Relaxed crystal structures

La2CoRuO6 (P21/c), relaxed in r2SCAN+U:
{"group": "P2_1/n", "cell": {"a": 5.559, "b": 5.768, "c": 7.81, "beta": 89.8}, "sites": [["La", "4e", 0.9836, 0.0537, 0.2505], ["Co", "2b", 0.5, 0, 0], ["Ru", "2c", 0, 0.5, 0], ["O", "4e", 0.0868, 0.4802, 0.241], ["O", "4e", 0.706, 0.2974, 0.0438], ["O", "4e", 0.1992, 0.208, 0.9537]]}

La2MgCoO6 (R-3), relaxed in r2SCAN+U:
{"group": "R-3", "cell": {"a": 5.487, "c": 13.194}, "sites": [["La", "6c", 0, 0, 0.2493], ["Co", "3a", 0, 0, 0], ["Mg", "3b", 0, 0, 0.5], ["O", "18f", 0.1061, 0.3183, 0.081]]}

Li4CoTiO6 (C2), relaxed in r2SCAN+U:
{"group": "C2", "cell": {"a": 4.951, "b": 8.604, "c": 5.028, "beta": 109.2}, "sites": [["Co", "2a", 0, 0.167, 0], ["Ti", "2a", 0, 0.8348, 0], ["Li", "2a", 0, 0.4995, 0], ["Li", "2b", 0, 0.0174, 0.5], ["Li", "2b", 0, 0.6573, 0.5], ["Li", "2b", 0, 0.3346, 0.5], ["O", "4c", 0.2185, 0.0043, 0.231], ["O", "4c", 0.2456, 0.3182, 0.2255], ["O", "4c", 0.2609, 0.6757, 0.2239]]}

Li4CoTiO6 (C2/m), relaxed in r2SCAN+U:
{"group": "C2/m", "cell": {"a": 4.987, "b": 8.573, "c": 10.028, "beta": 109.93}, "sites": [["Co", "4g", 0, 0.1709, 0], ["Ti", "4h", 0, 0.1677, 0.5], ["Li", "2b", 0, 0.5, 0], ["Li", "2d", 0, 0.5, 0.5], ["Li", "4i", 0.0039, 0, 0.2465], ["Li", "8j", -0.0042, 0.66, 0.2456], ["O", "4i", 0.2135, 0, 0.1088], ["O", "8j", 0.2493, 0.3167, 0.1096], ["O", "4i", 0.226, 0, 0.6189], ["O", "8j", 0.2552, 0.3243, 0.6157]]}
